Relaxed point defects in Li3TaSe4 (I-43m)

Each is one defect in a periodic cell, named by the atoms that it adds and removes. Nearby atoms may have rearranged, and its site needn't be the most stable one. Unless it was free, the lattice is the bulk crystal's, which may come from another functional.

Se in place of one Li atom (Li23Se33Ta8, charge +2, atomic moments summing to 0.7 μB), loosely relaxed in r2SCAN:
64
Lattice="0 0 -10.8427 0 10.8427 0 10.8427 0 0" pbc="T T T"
Se 9.507 1.276 -9.586
Se 3.877 1.367 -9.593
Se 1.37 3.922 -9.583
Se 6.938 9.504 -9.556
Se 1.266 9.645 -9.608
Se 4.238 3.771 -9.483
Li 9.596 4.028 -9.545
Li 6.852 6.83 -9.515
Se 9.573 6.862 -9.547
Li 6.77 1.314 -9.438
Li 1.499 6.839 -9.402
Li 4.181 9.255 -9.441
Ta 1.176 1.486 -9.293
Se 6.628 3.991 -9.268
Se 4.15 6.682 -9.326
Ta 9.37 9.265 -9.328
Se 1.284 1.322 -6.88
Li 1.357 4.019 -6.892
Se 9.272 4.136 -6.896
Ta 3.902 7.012 -6.885
Li 6.896 9.358 -6.884
Se 9.553 9.546 -6.91
Li 3.991 1.369 -6.817
Li 9.371 1.442 -6.824
Li 9.415 6.889 -6.847
Li 1.419 9.386 -6.847
Se 4.119 9.417 -6.771
Se 6.688 1.409 -6.687
Se 1.488 6.729 -6.717
Ta 6.882 3.826 -6.57
Se 4.193 4.227 -6.625
Se 6.629 6.634 -6.644
Se 1.422 4.119 -4.165
Se 4.203 6.626 -4.232
Se 9.347 6.709 -4.152
Se 4.089 1.445 -4.112
Se 6.663 4.146 -4.084
Se 6.729 9.414 -4.131
Se 9.532 1.326 -3.999
Li 1.429 1.435 -3.959
Ta 3.828 3.867 -3.972
Li 9.498 4.021 -3.999
Li 1.407 6.872 -3.962
Ta 6.924 7.011 -3.966
Li 9.435 9.379 -4.024
Se 1.325 9.551 -3.968
Li 6.832 1.368 -3.941
Li 4.002 9.456 -3.925
Ta 9.363 1.528 -1.6
Se 4.126 4.237 -1.586
Ta 1.5 9.349 -1.553
Li 4.069 1.495 -1.482
Li 1.442 4.056 -1.483
Se 6.694 6.72 -1.529
Li 9.371 6.852 -1.487
Li 6.8 9.387 -1.433
Se 6.928 1.294 -1.297
Li 6.907 3.969 -1.302
Se 9.555 3.96 -1.314
Se 1.296 6.931 -1.294
Li 3.968 6.951 -1.346
Se 1.191 1.242 -1.239
Se 3.924 9.623 -1.238
Se 9.644 9.658 -1.192

Se in place of one Li atom (Li23Se33Ta8, charge -2, atomic moments summing to 0.7 μB), loosely relaxed in r2SCAN:
64
Lattice="0 0 -10.8427 0 10.8427 0 10.8427 0 0" pbc="T T T"
Se 3.95 5.439 -10.417
Se 9.583 1.174 -9.627
Se 3.906 1.414 -9.56
Se 1.196 9.583 -9.606
Se 1.122 3.884 -9.524
Li 1.675 6.678 -9.498
Se 9.567 6.885 -9.53
Se 6.907 9.574 -9.54
Li 6.714 1.504 -9.405
Se 6.845 4.158 -9.362
Li 6.883 6.877 -9.45
Li 3.865 9.73 -9.357
Ta 1.486 1.512 -9.349
Li 9.401 3.936 -9.305
Ta 9.314 9.314 -9.276
Se 4.275 7.277 -8.961
Ta 7.011 3.928 -6.968
Li 3.917 1.217 -6.913
Se 1.247 1.251 -6.915
Li 9.394 1.441 -6.884
Li 1.442 3.906 -6.9
Li 9.396 6.825 -6.867
Se 9.517 9.515 -6.859
Se 4.234 4.175 -6.783
Li 1.501 9.386 -6.842
Li 6.757 9.405 -6.831
Se 6.748 1.498 -6.744
Se 9.443 4.11 -6.668
Se 1.377 6.68 -6.691
Se 6.691 6.62 -6.542
Ta 3.804 6.779 -6.537
Se 4.099 9.332 -6.545
Se 4.092 1.464 -4.346
Ta 3.809 3.99 -4.161
Se 6.687 4.184 -4.22
Li 1.484 1.411 -4.084
Se 1.383 4.085 -4.126
Se 9.488 6.7 -4.078
Se 6.748 9.279 -4.08
Se 9.514 1.252 -3.95
Li 6.764 1.403 -3.993
Li 9.383 3.907 -3.98
Se 4.185 6.639 -3.983
Li 1.418 6.864 -3.982
Li 3.983 9.667 -3.979
Ta 7.08 6.84 -3.871
Li 9.38 9.399 -3.942
Se 1.272 9.542 -3.935
Li 3.972 1.257 -1.653
Se 4.218 3.729 -1.736
Ta 9.312 1.487 -1.519
Li 3.973 6.981 -1.463
Ta 1.465 9.304 -1.507
Li 1.639 3.914 -1.377
Li 6.814 3.907 -1.381
Se 6.8 6.642 -1.44
Li 9.406 6.813 -1.388
Li 6.846 9.315 -1.44
Se 6.891 1.219 -1.305
Se 9.532 3.899 -1.303
Se 1.244 6.894 -1.334
Se 3.923 9.531 -1.276
Se 1.2 1.207 -1.243
Se 9.604 9.586 -1.211

Se in place of one Ta atom (Li24Se33Ta7, charge -1), relaxed in r2SCAN:
64
Lattice="0 0 -10.8427 0 10.8427 0 10.8427 0 0" pbc="T T T"
Se 9.509 1.187 -9.653
Se 1.188 9.503 -9.653
Se 9.524 6.866 -9.56
Se 6.873 9.52 -9.564
Se 3.937 1.316 -9.52
Se 1.319 3.934 -9.521
Li 6.912 1.438 -9.399
Li 3.97 3.967 -9.393
Li 9.503 3.994 -9.385
Se 6.731 4.119 -9.374
Se 4.122 6.732 -9.373
Li 1.443 6.926 -9.389
Li 6.866 6.861 -9.413
Li 3.992 9.501 -9.393
Se 1.498 1.501 -9.334
Ta 9.336 9.328 -9.337
Se 1.318 1.316 -6.899
Li 3.968 1.447 -6.867
Ta 6.931 3.893 -6.947
Li 1.431 3.972 -6.865
Ta 3.909 6.942 -6.947
Li 9.42 6.856 -6.902
Li 6.861 9.409 -6.904
Li 1.453 9.492 -6.856
Se 9.527 9.523 -6.902
Li 9.502 1.455 -6.847
Se 6.731 1.466 -6.719
Se 9.359 4.144 -6.695
Se 6.643 6.646 -6.655
Se 1.48 6.727 -6.716
Se 4.145 9.366 -6.699
Se 4.212 4.207 -6.629
Se 6.641 4.182 -4.192
Se 4.188 6.643 -4.192
Se 4.122 1.465 -4.107
Se 1.48 4.122 -4.112
Se 9.349 6.702 -4.136
Se 6.703 9.359 -4.133
Se 9.526 1.276 -3.97
Li 6.865 1.425 -3.976
Li 9.418 3.937 -3.981
Li 1.416 6.857 -3.978
Li 3.936 9.408 -3.976
Li 9.388 9.387 -3.989
Se 1.273 9.52 -3.973
Li 1.441 1.447 -3.916
Ta 3.907 3.891 -3.895
Ta 6.919 6.932 -3.905
Ta 9.333 1.503 -1.512
Se 4.145 4.14 -1.472
Se 6.703 6.706 -1.481
Li 9.39 6.844 -1.451
Ta 1.493 9.321 -1.516
Li 6.863 3.934 -1.431
Li 3.935 6.862 -1.431
Li 6.838 9.392 -1.448
Se 1.186 1.185 -1.336
Se 6.875 1.273 -1.316
Li 3.994 1.447 -1.332
Se 9.529 3.933 -1.313
Li 1.451 3.987 -1.34
Se 1.273 6.864 -1.318
Se 3.925 9.528 -1.311
Se 9.588 9.587 -1.251

Se in place of one Ta atom (Li24Se33Ta7, charge -3), loosely relaxed in r2SCAN:
64
Lattice="0 0 -10.8427 0 10.8427 0 10.8427 0 0" pbc="T T T"
Se 9.47 1.183 -9.663
Se 1.225 4.297 -9.701
Se 1.172 9.464 -9.668
Se 4.268 1.223 -9.65
Se 9.471 6.882 -9.587
Se 6.887 9.48 -9.586
Li 6.897 1.376 -9.488
Li 1.375 6.893 -9.467
Li 3.967 3.994 -9.41
Li 9.519 3.974 -9.424
Se 6.752 4.151 -9.355
Se 4.155 6.754 -9.359
Li 6.88 6.889 -9.423
Ta 9.394 9.377 -9.353
Li 3.96 9.507 -9.436
Se 2.075 2.105 -8.765
Li 9.411 6.843 -6.969
Li 6.851 9.409 -6.973
Li 3.953 1.436 -6.861
Ta 6.962 3.9 -6.945
Ta 3.913 6.961 -6.946
Li 1.415 9.477 -6.892
Se 9.497 9.489 -6.916
Li 9.495 1.415 -6.847
Li 1.5 3.924 -6.81
Se 6.744 1.488 -6.703
Se 9.392 4.14 -6.703
Se 1.5 6.726 -6.705
Se 4.142 9.392 -6.705
Se 4.241 4.23 -6.616
Se 6.657 6.658 -6.642
Se 1.208 1.175 -6.544
Se 6.658 4.203 -4.188
Se 4.207 6.661 -4.189
Se 4.145 1.49 -4.098
Se 1.504 4.146 -4.102
Se 9.349 6.703 -4.145
Se 6.695 9.365 -4.142
Se 9.458 1.256 -3.954
Li 6.871 1.421 -3.954
Li 9.405 3.861 -4.004
Li 1.403 6.869 -3.975
Li 3.868 9.405 -3.993
Li 9.411 9.422 -4.016
Se 1.25 9.459 -3.964
Li 1.321 1.353 -3.946
Ta 3.922 3.901 -3.886
Ta 6.932 6.948 -3.899
Se 4.149 4.141 -1.461
Se 6.698 6.707 -1.485
Ta 1.472 9.366 -1.467
Se 1.169 1.181 -1.38
Se 6.887 1.256 -1.363
Li 3.981 1.414 -1.367
Ta 9.399 1.498 -1.443
Li 1.422 3.93 -1.387
Li 6.847 3.861 -1.433
Se 9.491 3.935 -1.354
Li 9.409 6.836 -1.431
Se 1.251 6.877 -1.378
Li 3.872 6.854 -1.44
Li 6.819 9.427 -1.422
Se 3.913 9.493 -1.35
Se 9.572 9.563 -1.269

Se in place of one Ta atom (Li24Se33Ta7, charge -2, atomic moments summing to 0.6 μB), relaxed in r2SCAN:
64
Lattice="0 0 -10.8427 0 10.8427 0 10.8427 0 0" pbc="T T T"
Se 1.187 9.478 -9.655
Se 9.499 1.19 -9.647
Se 9.483 6.875 -9.571
Se 6.882 9.499 -9.568
Se 4.049 1.314 -9.524
Li 6.929 1.383 -9.454
Se 1.32 4.096 -9.545
Li 1.382 6.906 -9.457
Li 3.96 3.974 -9.406
Li 9.524 4.014 -9.406
Se 6.731 4.119 -9.378
Se 4.126 6.735 -9.38
Li 6.867 6.88 -9.423
Li 4.015 9.507 -9.416
Ta 9.373 9.36 -9.331
Se 1.645 1.64 -9.197
Ta 6.938 3.883 -6.954
Ta 3.901 6.948 -6.955
Li 3.96 1.432 -6.865
Li 1.426 3.953 -6.885
Li 9.418 6.852 -6.923
Li 6.857 9.403 -6.929
Se 9.523 9.518 -6.897
Li 9.524 1.432 -6.825
Li 1.429 9.499 -6.825
Se 1.319 1.293 -6.74
Se 6.731 1.46 -6.718
Se 9.359 4.132 -6.706
Se 6.639 6.639 -6.652
Se 1.476 6.721 -6.718
Se 4.133 9.366 -6.71
Se 4.205 4.198 -6.639
Se 6.64 4.186 -4.199
Se 4.191 6.64 -4.199
Se 4.126 1.457 -4.102
Se 1.476 4.12 -4.117
Se 9.345 6.692 -4.146
Se 6.694 9.361 -4.139
Se 9.483 1.268 -3.962
Li 6.866 1.415 -3.958
Li 9.418 3.914 -3.986
Li 1.402 6.865 -3.971
Li 3.906 9.406 -3.976
Li 9.413 9.404 -4.008
Se 1.263 9.482 -3.97
Li 1.382 1.38 -3.931
Ta 3.901 3.883 -3.889
Ta 6.916 6.935 -3.903
Ta 9.374 1.506 -1.478
Se 4.133 4.129 -1.471
Se 6.695 6.7 -1.477
Ta 1.484 9.356 -1.483
Se 1.187 1.182 -1.36
Li 6.857 3.909 -1.435
Li 9.413 6.828 -1.435
Se 1.264 6.869 -1.355
Li 3.906 6.862 -1.432
Li 6.81 9.417 -1.422
Se 6.883 1.27 -1.338
Li 4.016 1.422 -1.329
Se 9.523 3.939 -1.319
Li 1.429 4.014 -1.338
Se 3.923 9.524 -1.314
Se 9.574 9.579 -1.259

Li in place of one Se atom (Li25Se31Ta8, charge +1), loosely relaxed in r2SCAN:
64
Lattice="0 0 -10.8427 0 10.8427 0 10.8427 0 0" pbc="T T T"
Ta 1.219 1.513 -9.982
Li 6.476 1.465 -9.637
Se 1.211 9.705 -9.642
Se 3.738 1.263 -9.456
Se 9.536 1.25 -9.51
Se 9.571 6.887 -9.521
Ta 9.321 9.287 -9.454
Se 6.926 9.557 -9.53
Se 1.261 3.891 -9.386
Li 3.946 3.864 -9.399
Li 9.394 4.014 -9.443
Se 6.706 4.149 -9.436
Li 1.473 6.615 -9.361
Se 4.127 6.729 -9.414
Li 6.864 6.868 -9.415
Li 4.113 9.483 -9.398
Li 1.56 9.098 -7.163
Ta 6.89 3.946 -7.026
Ta 3.981 6.949 -7.004
Se 9.715 9.626 -6.975
Li 4.149 1.423 -6.914
Se 6.649 1.509 -6.779
Li 9.081 1.529 -6.75
Se 9.332 4.118 -6.755
Li 1.372 4.234 -6.769
Li 9.495 6.915 -6.794
Li 6.938 9.491 -6.815
Se 4.195 4.225 -6.676
Se 1.516 6.72 -6.736
Se 6.661 6.675 -6.696
Se 4.094 9.388 -6.737
Li 0.154 0.006 -5.366
Se 3.985 1.504 -4.227
Se 6.645 4.205 -4.218
Se 4.212 6.663 -4.21
Se 6.673 9.371 -4.16
Se 1.519 4.293 -4.132
Se 9.337 6.739 -4.144
Se 9.615 1.334 -3.974
Li 6.947 1.4 -3.975
Li 9.442 3.941 -4.033
Li 1.359 6.856 -3.996
Li 4.005 9.431 -3.969
Li 1.392 1.888 -3.913
Ta 3.983 3.926 -3.893
Ta 6.894 6.93 -3.87
Se 1.361 9.417 -3.901
Li 9.212 9.392 -3.815
Se 1.418 1.266 -1.571
Li 6.925 3.868 -1.485
Se 4.158 4.101 -1.473
Li 4.059 6.848 -1.468
Se 6.75 6.755 -1.456
Li 9.415 6.791 -1.489
Ta 1.564 9.216 -1.46
Li 6.762 9.549 -1.499
Se 7.061 1.3 -1.372
Li 1.474 4.124 -1.423
Li 4.424 1.401 -1.324
Se 9.621 4.032 -1.328
Se 3.974 9.518 -1.268
Ta 9.688 1.604 -1.222
Se 1.352 6.835 -1.227
Se 9.727 9.631 -1.207

Li in place of one Se atom (Li25Se31Ta8, charge +3), loosely relaxed in r2SCAN:
64
Lattice="0 0 -10.8427 0 10.8427 0 10.8427 0 0" pbc="T T T"
Ta 1.459 1.471 -9.961
Se 9.675 1.231 -9.652
Se 1.227 9.677 -9.65
Se 9.581 6.913 -9.538
Se 6.923 9.586 -9.54
Se 3.818 1.232 -9.389
Li 6.609 1.467 -9.364
Se 1.236 3.834 -9.403
Li 3.946 3.944 -9.365
Se 6.698 4.116 -9.411
Li 9.356 4.089 -9.407
Li 1.473 6.617 -9.358
Se 4.124 6.701 -9.409
Li 6.862 6.865 -9.409
Ta 9.319 9.309 -9.448
Li 4.102 9.357 -9.407
Li 9.089 1.554 -7.111
Li 1.562 9.088 -7.121
Ta 6.908 3.962 -6.998
Ta 3.977 6.919 -6.995
Se 9.704 9.699 -6.986
Li 4.212 1.406 -6.76
Li 1.373 4.221 -6.762
Li 9.508 6.902 -6.799
Li 6.906 9.491 -6.804
Se 6.698 1.501 -6.734
Se 9.36 4.096 -6.749
Se 4.202 4.199 -6.662
Se 1.513 6.701 -6.729
Se 6.666 6.664 -6.682
Se 4.103 9.367 -6.747
Li 0.113 0.1 -5.402
Se 6.658 4.207 -4.196
Se 4.214 6.657 -4.194
Se 4.152 1.508 -4.137
Se 1.523 4.169 -4.142
Se 9.356 6.705 -4.136
Se 6.711 9.364 -4.131
Li 6.868 1.399 -4.048
Li 9.465 4.02 -4.018
Li 1.382 6.86 -4.042
Li 4.018 9.446 -4.009
Se 9.547 1.347 -3.932
Li 1.702 1.729 -3.881
Ta 3.993 3.975 -3.858
Ta 6.911 6.923 -3.872
Li 9.278 9.269 -3.869
Se 1.344 9.527 -3.926
Se 1.315 1.312 -1.499
Ta 9.262 1.565 -1.473
Li 6.875 4.046 -1.462
Li 1.45 4.187 -1.456
Li 9.397 6.801 -1.488
Li 4.05 6.874 -1.456
Ta 1.559 9.248 -1.47
Li 6.797 9.394 -1.482
Li 4.194 1.444 -1.447
Se 4.132 4.125 -1.438
Se 6.746 6.746 -1.45
Se 6.885 1.32 -1.287
Se 9.561 3.961 -1.298
Se 1.324 6.872 -1.277
Se 3.955 9.561 -1.29
Se 9.688 9.682 -1.228

Li in place of one Se atom (Li25Se31Ta8, charge -1), relaxed in r2SCAN:
64
Lattice="0 0 -10.8427 0 10.8427 0 10.8427 0 0" pbc="T T T"
Ta 1.228 1.231 -10.04
Li 6.469 1.455 -9.617
Li 1.464 6.471 -9.61
Se 1.266 3.773 -9.453
Li 9.505 4.09 -9.472
Se 6.727 4.153 -9.471
Se 4.161 6.729 -9.471
Se 9.553 6.91 -9.515
Li 4.102 9.504 -9.475
Se 6.919 9.551 -9.515
Se 9.567 1.246 -9.446
Se 3.773 1.26 -9.449
Li 3.854 3.852 -9.412
Li 6.876 6.876 -9.431
Ta 9.327 9.316 -9.436
Se 1.247 9.569 -9.442
Ta 6.913 3.962 -7.063
Ta 3.978 6.924 -7.063
Li 4.171 1.4 -6.928
Li 1.339 4.177 -6.929
Se 9.625 9.621 -6.934
Se 6.662 1.521 -6.82
Se 9.349 4.127 -6.759
Se 1.535 6.66 -6.82
Li 9.502 6.938 -6.806
Se 4.131 9.355 -6.761
Li 6.941 9.49 -6.809
Se 4.229 4.225 -6.707
Se 6.674 6.671 -6.725
Li 9.063 1.562 -6.61
Li 1.569 9.058 -6.591
Li 0.01 0.009 -5.318
Se 4.169 1.52 -4.242
Se 1.531 4.172 -4.249
Se 6.661 4.214 -4.242
Se 4.217 6.66 -4.242
Se 9.34 6.695 -4.17
Se 6.702 9.346 -4.167
Li 1.642 1.651 -4.052
Se 9.532 1.356 -3.958
Li 9.471 3.925 -3.969
Se 1.354 9.528 -3.959
Li 3.925 9.464 -3.968
Li 6.942 1.394 -3.904
Ta 3.967 3.954 -3.913
Li 1.388 6.937 -3.901
Ta 6.898 6.907 -3.859
Li 9.317 9.306 -3.846
Se 1.422 1.417 -1.683
Li 6.942 3.854 -1.503
Se 4.134 4.131 -1.507
Li 9.585 6.627 -1.523
Se 6.759 6.759 -1.463
Li 3.854 6.94 -1.501
Li 6.622 9.586 -1.518
Se 7.046 1.302 -1.316
Li 4.395 1.375 -1.291
Se 9.586 3.958 -1.302
Li 1.38 4.392 -1.302
Se 1.302 7.043 -1.312
Se 3.956 9.583 -1.303
Ta 9.741 1.469 -1.187
Se 9.634 9.633 -1.207
Ta 1.466 9.737 -1.185

Li in place of one Se atom (Li25Se31Ta8, charge -3, atomic moments summing to 1.4 μB), loosely relaxed in r2SCAN:
64
Lattice="0 0 -10.8427 0 10.8427 0 10.8427 0 0" pbc="T T T"
Ta 9.58 9.581 -9.934
Li 9.411 4.303 -9.57
Se 9.557 6.986 -9.617
Li 4.292 9.411 -9.578
Se 6.987 9.554 -9.63
Se 3.973 1.341 -9.507
Li 6.834 1.343 -9.508
Se 9.663 1.318 -9.531
Se 1.338 3.979 -9.506
Li 1.348 6.829 -9.496
Se 1.314 9.668 -9.533
Li 4.006 4.009 -9.385
Se 6.727 4.144 -9.356
Se 4.144 6.73 -9.355
Li 6.979 6.973 -9.416
Ta 1.556 1.56 -9.284
Se 9.554 9.563 -7.115
Li 9.418 7.018 -6.981
Li 7.01 9.413 -6.993
Se 1.338 1.342 -6.867
Ta 6.984 3.913 -6.937
Ta 3.921 6.996 -6.937
Li 4.007 1.461 -6.838
Li 1.453 4.011 -6.837
Se 6.725 1.494 -6.708
Se 9.387 4.157 -6.69
Se 1.502 6.727 -6.702
Se 4.154 9.399 -6.698
Se 4.232 4.232 -6.617
Se 6.658 6.664 -6.646
Li 1.269 9.408 -6.561
Li 9.407 1.284 -6.549
Li 9.633 9.649 -4.668
Se 6.657 4.205 -4.187
Se 4.203 6.664 -4.186
Se 4.142 1.495 -4.119
Se 1.502 4.148 -4.121
Se 9.374 6.766 -4.081
Se 6.764 9.388 -4.078
Li 1.343 1.35 -4.008
Se 9.554 1.233 -3.865
Li 6.974 1.433 -3.874
Ta 3.921 3.913 -3.852
Li 1.424 6.974 -3.869
Ta 6.937 6.951 -3.897
Se 1.22 9.555 -3.862
Li 9.414 3.865 -3.833
Li 3.856 9.413 -3.837
Li 8.702 8.703 -2.14
Se 6.763 6.767 -1.462
Li 4.301 1.279 -1.438
Li 7.013 3.863 -1.437
Se 4.156 4.151 -1.45
Li 1.272 4.301 -1.438
Li 3.865 7.018 -1.434
Ta 9.58 0.92 -1.271
Se 6.985 1.233 -1.294
Se 9.559 3.74 -1.287
Se 1.233 6.988 -1.291
Ta 0.91 9.582 -1.27
Se 3.731 9.565 -1.29
Se 1.316 1.318 -1.183
Li 9.653 6.187 -1.199
Li 6.178 9.65 -1.221

Li in place of one Se atom (Li25Se31Ta8, charge +2, atomic moments summing to 0.7 μB), loosely relaxed in r2SCAN:
64
Lattice="0 0 -10.8427 0 10.8427 0 10.8427 0 0" pbc="T T T"
Ta 1.411 1.498 -9.953
Se 9.628 1.241 -9.577
Se 1.224 9.676 -9.649
Li 6.619 1.479 -9.511
Se 9.572 6.892 -9.525
Ta 9.321 9.291 -9.452
Se 6.929 9.573 -9.535
Se 3.794 1.245 -9.382
Se 1.255 3.879 -9.42
Li 3.948 3.918 -9.38
Se 6.703 4.141 -9.427
Li 9.373 4.05 -9.418
Li 1.468 6.666 -9.371
Se 4.124 6.714 -9.415
Li 6.861 6.866 -9.411
Li 4.084 9.4 -9.401
Li 1.556 9.098 -7.115
Li 9.09 1.536 -6.96
Ta 6.902 3.951 -7.012
Ta 3.976 6.931 -6.998
Se 9.71 9.659 -6.981
Li 4.186 1.417 -6.796
Se 6.673 1.501 -6.773
Se 9.349 4.106 -6.753
Li 1.372 4.224 -6.783
Li 9.501 6.914 -6.794
Li 6.931 9.495 -6.807
Se 4.195 4.207 -6.671
Se 1.51 6.706 -6.736
Se 6.659 6.665 -6.689
Se 4.1 9.372 -6.74
Li 0.084 0.045 -5.361
Se 4.088 1.503 -4.168
Se 6.651 4.204 -4.21
Se 4.209 6.656 -4.202
Se 1.519 4.215 -4.15
Se 9.346 6.719 -4.138
Se 6.684 9.361 -4.148
Li 6.912 1.39 -4.007
Li 9.448 3.961 -4.033
Li 1.373 6.858 -4.032
Li 4.009 9.433 -3.99
Se 9.557 1.336 -3.946
Li 1.584 1.778 -3.897
Ta 3.984 3.955 -3.875
Ta 6.904 6.922 -3.875
Se 1.349 9.485 -3.919
Li 9.232 9.329 -3.822
Se 1.302 1.302 -1.515
Li 6.892 3.952 -1.475
Se 4.138 4.113 -1.454
Li 1.46 4.153 -1.457
Se 6.74 6.748 -1.455
Li 9.399 6.81 -1.481
Li 4.053 6.873 -1.465
Ta 1.551 9.233 -1.469
Li 6.778 9.473 -1.492
Li 4.318 1.427 -1.433
Se 6.974 1.306 -1.336
Ta 9.465 1.606 -1.335
Se 9.586 4.023 -1.309
Se 1.341 6.843 -1.269
Se 3.952 9.557 -1.277
Se 9.706 9.643 -1.214

Li in place of one Se atom (Li25Se31Ta8, charge -2, atomic moments summing to 0.6 μB), loosely relaxed in r2SCAN:
64
Lattice="0 0 -10.8427 0 10.8427 0 10.8427 0 0" pbc="T T T"
Ta 9.696 9.415 -9.944
Se 7.057 9.509 -9.853
Se 9.665 1.248 -9.586
Li 4.314 9.431 -9.631
Se 3.967 1.342 -9.523
Se 1.346 3.998 -9.499
Se 9.594 6.903 -9.532
Se 1.377 9.657 -9.471
Li 6.837 1.294 -9.43
Li 4.035 3.999 -9.377
Li 9.444 4.23 -9.354
Li 1.403 6.865 -9.443
Li 6.993 6.949 -9.429
Ta 1.531 1.586 -9.307
Se 6.765 4.101 -9.346
Se 4.182 6.725 -9.326
Li 6.999 9.398 -7.171
Se 9.533 9.553 -7.133
Se 1.322 1.344 -6.873
Li 3.984 1.439 -6.862
Ta 6.972 3.873 -6.925
Ta 3.954 7.001 -6.906
Li 9.429 6.979 -6.944
Li 9.417 1.266 -6.757
Li 1.464 4.003 -6.809
Se 6.725 1.447 -6.711
Se 9.388 4.088 -6.668
Se 1.533 6.722 -6.665
Se 4.185 9.401 -6.669
Se 4.242 4.207 -6.607
Se 6.682 6.641 -6.614
Li 1.216 9.427 -6.532
Li 9.487 9.223 -4.753
Se 6.674 4.151 -4.171
Se 4.238 6.641 -4.163
Se 4.14 1.45 -4.118
Se 1.514 4.106 -4.082
Se 9.386 6.632 -4.107
Li 1.421 1.298 -4.007
Se 6.854 9.361 -3.989
Li 6.899 1.44 -3.948
Ta 3.935 3.874 -3.865
Li 9.416 3.914 -3.914
Ta 6.984 6.91 -3.854
Li 1.412 6.951 -3.856
Se 9.559 1.25 -3.814
Li 3.677 9.4 -3.849
Se 1.002 9.511 -3.795
Li 8.688 9.792 -2.133
Se 4.178 4.085 -1.452
Se 6.743 6.633 -1.452
Li 4.094 1.261 -1.427
Ta 9.483 1.622 -1.372
Li 6.934 3.91 -1.438
Li 1.49 4.235 -1.405
Li 3.9 6.978 -1.422
Li 6.084 9.22 -1.362
Se 7.039 1.245 -1.289
Se 1.312 6.905 -1.255
Se 3.71 9.554 -1.313
Se 1.261 1.248 -1.183
Se 9.603 4.046 -1.245
Li 9.609 6.772 -1.239
Ta 0.896 9.418 -1.154

Li in place of one Se atom (Li25Se31Ta8, charge -4, atomic moments summing to 0.7 μB), loosely relaxed in r2SCAN:
64
Lattice="0 0 -10.8427 0 10.8427 0 10.8427 0 0" pbc="T T T"
Ta 9.694 9.658 -9.922
Se 7.039 9.527 -9.694
Li 6.554 1.283 -9.557
Se 9.556 7.026 -9.608
Li 4.371 9.541 -9.595
Ta 1.318 1.339 -9.526
Se 3.899 1.333 -9.522
Se 9.548 1.356 -9.462
Se 1.329 3.895 -9.517
Li 9.521 4.366 -9.514
Li 1.312 6.585 -9.531
Se 1.389 9.577 -9.458
Li 3.936 3.922 -9.394
Se 6.742 4.139 -9.355
Li 6.976 6.959 -9.414
Se 4.146 6.741 -9.346
Li 7.013 9.426 -7.057
Se 9.55 9.558 -7.105
Li 9.428 7.015 -6.991
Se 1.323 1.333 -6.946
Li 3.917 1.44 -6.927
Li 1.445 3.922 -6.909
Ta 6.988 3.912 -6.942
Ta 3.926 7.003 -6.933
Se 6.735 1.498 -6.718
Se 9.404 4.171 -6.679
Se 1.512 6.738 -6.699
Se 4.179 9.416 -6.674
Se 4.247 4.245 -6.603
Se 6.675 6.675 -6.63
Li 9.534 1.288 -6.513
Li 1.255 9.535 -6.481
Li 9.605 9.668 -4.675
Li 1.292 1.291 -4.288
Se 6.67 4.2 -4.173
Se 4.218 6.675 -4.168
Se 4.132 1.497 -4.109
Se 1.501 4.144 -4.105
Se 9.382 6.749 -4.055
Se 6.807 9.379 -4.033
Li 6.945 1.435 -3.903
Ta 6.959 6.944 -3.869
Li 1.42 6.961 -3.873
Se 9.528 1.246 -3.822
Ta 3.915 3.91 -3.849
Li 9.42 3.859 -3.825
Li 3.792 9.427 -3.834
Se 1.155 9.531 -3.808
Li 8.765 8.776 -2.092
Se 6.784 6.748 -1.451
Li 7.022 3.859 -1.43
Se 4.165 4.164 -1.433
Li 3.856 7.015 -1.424
Se 7.025 1.248 -1.318
Li 4.338 1.282 -1.31
Se 1.385 1.357 -1.298
Se 9.582 3.759 -1.265
Li 1.331 4.366 -1.329
Se 1.243 7.028 -1.29
Se 3.745 9.56 -1.294
Li 6.177 9.665 -1.25
Ta 9.644 1.045 -1.203
Li 9.68 6.21 -1.173
Ta 0.925 9.659 -1.153

Li in place of one Ta atom (Li25Se32Ta7, charge -4), loosely relaxed in r2SCAN:
64
Lattice="0 0 -10.8427 0 10.8427 0 10.8427 0 0" pbc="T T T"
Se 9.453 1.174 -9.67
Se 1.175 9.452 -9.67
Se 9.467 6.889 -9.581
Se 6.897 9.466 -9.583
Se 4.133 1.327 -9.521
Li 6.663 1.341 -9.501
Se 1.325 4.131 -9.523
Li 1.342 6.661 -9.494
Li 3.814 3.819 -9.396
Li 9.665 3.979 -9.365
Se 6.77 4.155 -9.351
Se 4.157 6.77 -9.351
Li 6.872 6.873 -9.392
Li 3.999 9.671 -9.362
Li 1.553 1.553 -9.291
Ta 9.391 9.379 -9.341
Li 3.817 1.448 -7.029
Li 1.423 3.812 -7.033
Li 9.448 6.853 -6.954
Ta 3.905 6.967 -6.953
Li 6.859 9.443 -6.956
Li 9.669 1.482 -6.88
Ta 6.96 3.896 -6.949
Se 9.531 9.525 -6.904
Li 1.485 9.663 -6.864
Se 1.328 1.323 -6.712
Se 6.77 1.494 -6.69
Se 9.4 4.181 -6.663
Se 1.504 6.765 -6.686
Se 4.185 9.404 -6.666
Se 4.254 4.249 -6.596
Se 6.671 6.674 -6.631
Li 1.347 1.353 -4.18
Se 6.671 4.215 -4.169
Se 4.215 6.674 -4.172
Se 4.157 1.49 -4.074
Se 1.504 4.159 -4.077
Se 9.372 6.718 -4.126
Se 6.718 9.38 -4.122
Se 9.466 1.264 -3.957
Li 6.873 1.451 -3.974
Li 9.447 3.892 -3.991
Li 1.446 6.867 -3.977
Li 3.893 9.442 -3.987
Li 9.42 9.421 -3.994
Se 1.26 9.463 -3.963
Ta 3.905 3.893 -3.875
Ta 6.94 6.952 -3.892
Ta 9.382 1.503 -1.468
Se 6.716 6.721 -1.462
Ta 1.491 9.367 -1.477
Se 1.174 1.174 -1.396
Se 6.902 1.261 -1.379
Li 6.856 3.889 -1.401
Se 4.182 4.179 -1.437
Li 9.418 6.85 -1.422
Se 1.258 6.878 -1.381
Li 3.89 6.857 -1.401
Li 6.846 9.424 -1.417
Se 9.526 3.932 -1.321
Se 3.933 9.527 -1.317
Se 9.575 9.576 -1.275
Li 3.963 1.477 -1.178
Li 1.478 3.947 -1.184
